Relaxed structures from a DFT study of gaseous HfMe(NMe2); name: (dimethylamido)(methyl)hafnium

They can include metastable forms and fragments. An ion may have rearranged or come apart. Learned potentials proposed many of the starting structures.

The neutral form of HfMe(NMe2) (3 C, 9 H, 1 Hf and 1 N atoms, singlet), relaxed in ωB97X-D3(BJ):
14
pbc="F F F"
Hf -1.324 -0.392 -0.446
C -2.571 1.385 -0.677
H -3.474 1.204 -0.054
H -2.197 2.395 -0.442
H -2.905 1.386 -1.738
C 1.538 0.538 0.503
N 0.587 -0.492 0.135
C 1.134 -1.84 0.214
H 1.071 1.532 0.423
H 1.891 0.411 1.544
H 2.425 0.525 -0.159
H 1.463 -2.089 1.24
H 1.991 -1.975 -0.471
H 0.37 -2.589 -0.072

The cation of HfMe(NMe2) (3 C, 9 H, 1 Hf and 1 N atoms, charge +1, doublet), relaxed in ωB97X-D3(BJ):
14
pbc="F F F"
Hf 0.387 1.299 -1.017
C 2.426 0.626 -0.922
H 3.1 1.275 -1.515
H 2.523 -0.404 -1.315
H 2.797 0.622 0.121
C -0.294 -1.091 0.838
N -0.688 0.094 0.065
C -2.131 0.381 0.145
H -0.54 -0.949 1.903
H -0.826 -1.981 0.465
H 0.787 -1.267 0.749
H -2.718 -0.461 -0.255
H -2.392 1.28 -0.449
H -2.432 0.575 1.187

The anion of HfMe(NMe2) (3 C, 9 H, 1 Hf and 1 N atoms, charge -1, doublet), relaxed in ωB97X-D3(BJ):
14
pbc="F F F"
Hf -1.356 -0.356 -0.383
C -2.689 1.434 -0.655
H -3.711 1.06 -0.411
H -2.511 2.355 -0.07
H -2.689 1.698 -1.736
C 1.609 0.504 0.423
N 0.639 -0.516 0.141
C 1.162 -1.855 0.27
H 1.154 1.503 0.307
H 2.007 0.439 1.461
H 2.486 0.458 -0.262
H 1.52 -2.078 1.3
H 2.008 -2.05 -0.425
H 0.372 -2.596 0.039
